Relaxed structures from a DFT study of MoF6 adsorbed on Ir(111), with a quarter layer of O in fcc hollows (2×2)

They can include metastable forms and reference structures, such as a clean host or a free molecule. Learned potentials proposed many of the starting structures, and made any amorphous part.

A slab (F6Ir64MoO4), relaxed in r2SCAN+rVV10 with the first 32 atoms held:
75
Lattice="10.8437 0 0 -5.4218 9.3909 0 0 0 29" pbc="T T F"
Ir 0 1.565 5
Ir 2.711 1.565 5
Ir 5.422 1.565 5
Ir 8.133 1.565 5
Ir -1.355 3.913 5
Ir 1.355 3.913 5
Ir 4.066 3.913 5
Ir 6.777 3.913 5
Ir -2.711 6.261 5
Ir 0 6.261 5
Ir 2.711 6.261 5
Ir 5.422 6.261 5
Ir -4.066 8.608 5
Ir -1.355 8.608 5
Ir 1.355 8.608 5
Ir 4.066 8.608 5
Ir 1.355 0.783 7.213
Ir 4.066 0.783 7.213
Ir 6.777 0.783 7.213
Ir 9.488 0.783 7.213
Ir 0 3.13 7.213
Ir 2.711 3.13 7.213
Ir 5.422 3.13 7.213
Ir 8.133 3.13 7.213
Ir -1.355 5.478 7.213
Ir 1.355 5.478 7.213
Ir 4.066 5.478 7.213
Ir 6.777 5.478 7.213
Ir -2.711 7.826 7.213
Ir 0 7.826 7.213
Ir 2.711 7.826 7.213
Ir 5.422 7.826 7.213
Ir 2.711 0 9.373
Ir -1.351 2.346 9.384
Ir 1.358 2.346 9.417
Ir 6.782 2.345 9.398
Ir 4.069 2.357 9.403
Ir -2.705 4.69 9.375
Ir 0.015 4.68 9.409
Ir 2.722 4.692 9.426
Ir 5.412 4.687 9.408
Ir -1.358 7.044 9.396
Ir 1.373 7.04 9.404
Ir 4.069 7.042 9.417
Ir 6.776 7.041 9.374
Ir -5.416 9.386 9.371
Ir 0.007 9.387 9.375
Ir 2.714 9.387 9.384
Ir -0.037 6.28 11.543
Ir 2.663 1.548 11.61
Ir 0.034 1.565 11.618
Ir 5.49 1.581 11.631
Ir 8.087 1.592 11.641
Ir 6.798 3.845 11.633
Ir -1.332 3.925 11.559
Ir 1.339 3.893 11.581
Ir 4.064 3.911 11.59
Ir -2.667 6.289 11.63
Ir 2.713 6.285 11.6
Ir 5.412 6.308 11.615
Ir -4.061 8.604 11.563
Ir -1.361 8.554 11.63
Ir 1.353 8.585 11.556
Ir 4.085 8.581 11.616
O 4.083 0.79 12.843
O 6.782 5.458 12.846
O 9.479 0.79 12.869
F 1.474 3.91 13.61
F 3.942 3.904 13.6
O 2.691 6.184 13.584
Mo 2.687 5.136 15.009
F 0.889 5.281 15.448
F 4.479 5.283 15.455
F 2.691 3.466 15.779
F 2.68 6.458 16.293

A slab (F6Ir64MoO4), relaxed in rev-vdW-DF2 with the first 32 atoms held:
75
Lattice="10.9141 0 0 -5.4571 9.4519 0 0 0 29.1885" pbc="T T F"
Ir 0 1.575 5.033
Ir 2.729 1.575 5.033
Ir 5.457 1.575 5.033
Ir 8.186 1.575 5.033
Ir -1.364 3.938 5.033
Ir 1.364 3.938 5.033
Ir 4.092 3.938 5.033
Ir 6.821 3.938 5.033
Ir -2.729 6.302 5.033
Ir 0 6.302 5.033
Ir 2.729 6.302 5.033
Ir 5.457 6.302 5.033
Ir -4.092 8.664 5.033
Ir -1.364 8.664 5.033
Ir 1.364 8.664 5.033
Ir 4.092 8.664 5.033
Ir 1.364 0.788 7.26
Ir 4.092 0.788 7.26
Ir 6.821 0.788 7.26
Ir 9.55 0.788 7.26
Ir 0 3.15 7.26
Ir 2.729 3.15 7.26
Ir 5.457 3.15 7.26
Ir 8.186 3.15 7.26
Ir -1.364 5.514 7.26
Ir 1.364 5.514 7.26
Ir 4.092 5.514 7.26
Ir 6.821 5.514 7.26
Ir -2.729 7.877 7.26
Ir 0 7.877 7.26
Ir 2.729 7.877 7.26
Ir 5.457 7.877 7.26
Ir 2.728 0.001 9.434
Ir -1.361 2.361 9.445
Ir -2.724 4.721 9.436
Ir 6.819 7.086 9.435
Ir -5.453 9.448 9.433
Ir 0.006 9.449 9.437
Ir 2.732 9.449 9.445
Ir 1.366 2.362 9.482
Ir 4.095 2.374 9.465
Ir 6.826 2.36 9.463
Ir 0.016 4.712 9.469
Ir 2.738 4.723 9.489
Ir 5.446 4.717 9.47
Ir -1.369 7.09 9.459
Ir 1.381 7.085 9.464
Ir 4.094 7.088 9.483
Ir -1.343 3.951 11.632
Ir -0.038 6.32 11.618
Ir 1.36 8.642 11.63
Ir -4.088 8.66 11.637
Ir 0.031 1.574 11.69
Ir 2.686 1.553 11.68
Ir 5.521 1.588 11.702
Ir 8.142 1.601 11.715
Ir 1.345 3.92 11.658
Ir 4.09 3.936 11.667
Ir 6.842 3.876 11.704
Ir -2.689 6.328 11.701
Ir 2.729 6.327 11.678
Ir 5.454 6.346 11.684
Ir -1.37 8.614 11.702
Ir 4.111 8.64 11.688
O 4.11 0.794 12.936
O 6.828 5.493 12.938
O 9.54 0.796 12.957
F 1.478 3.929 13.702
F 3.97 3.923 13.689
O 2.704 6.227 13.669
Mo 2.691 5.194 15.117
F 4.5 5.347 15.545
F 0.874 5.351 15.527
F 2.694 3.525 15.917
F 2.681 6.525 16.408

A slab (F6Ir64MoO4), relaxed in vdW-DF2 with the first 32 atoms held:
75
Lattice="11.2731 0 0 -5.6365 9.7628 0 0 0 30.1484" pbc="T T F"
Ir 0 1.627 5.198
Ir 2.818 1.627 5.198
Ir 5.637 1.627 5.198
Ir 8.455 1.627 5.198
Ir -1.409 4.068 5.198
Ir 1.409 4.068 5.198
Ir 4.227 4.068 5.198
Ir 7.045 4.068 5.198
Ir -2.818 6.509 5.198
Ir 0 6.509 5.198
Ir 2.818 6.509 5.198
Ir 5.637 6.509 5.198
Ir -4.227 8.949 5.198
Ir -1.409 8.949 5.198
Ir 1.409 8.949 5.198
Ir 4.227 8.949 5.198
Ir 1.409 0.814 7.499
Ir 4.227 0.814 7.499
Ir 7.045 0.814 7.499
Ir 9.864 0.814 7.499
Ir 0 3.254 7.499
Ir 2.818 3.254 7.499
Ir 5.637 3.254 7.499
Ir 8.455 3.254 7.499
Ir -1.409 5.695 7.499
Ir 1.409 5.695 7.499
Ir 4.227 5.695 7.499
Ir 7.045 5.695 7.499
Ir -2.818 8.136 7.499
Ir 0 8.136 7.499
Ir 2.818 8.136 7.499
Ir 5.637 8.136 7.499
Ir 2.818 0.002 9.733
Ir 5.641 -0.001 9.732
Ir 9.865 2.437 9.739
Ir 8.454 4.878 9.731
Ir 7.039 7.319 9.736
Ir -5.633 9.755 9.729
Ir 2.822 9.762 9.739
Ir 1.408 2.44 9.784
Ir 7.048 2.44 9.77
Ir 4.229 2.456 9.779
Ir 0.006 4.882 9.764
Ir 2.846 4.877 9.807
Ir 5.625 4.874 9.779
Ir -1.413 7.325 9.776
Ir 1.421 7.319 9.769
Ir 4.223 7.322 9.793
Ir 1.375 4.024 12.023
Ir -1.388 4.077 11.995
Ir 4.234 4.06 12.045
Ir -0.04 6.523 12.019
Ir -4.22 8.947 12.008
Ir 1.405 8.937 11.993
Ir 0.061 1.647 12.098
Ir 2.699 1.643 12.095
Ir 5.764 1.658 12.105
Ir 8.388 1.668 12.121
Ir 7.087 3.947 12.105
Ir 2.82 6.541 12.09
Ir -2.742 6.564 12.094
Ir 5.572 6.605 12.095
Ir -1.423 8.853 12.091
Ir 4.246 8.889 12.093
O 4.244 0.828 13.223
O 7.044 5.67 13.232
O 9.853 0.822 13.307
F 4.294 4.03 14.035
O 2.621 6.432 14.126
F 1.364 4.171 14.342
F 0.048 6.52 14.358
Mo 1.596 5.827 15.476
F 0.178 5.023 16.458
F 2.908 5.039 16.538
F 1.54 7.403 16.486
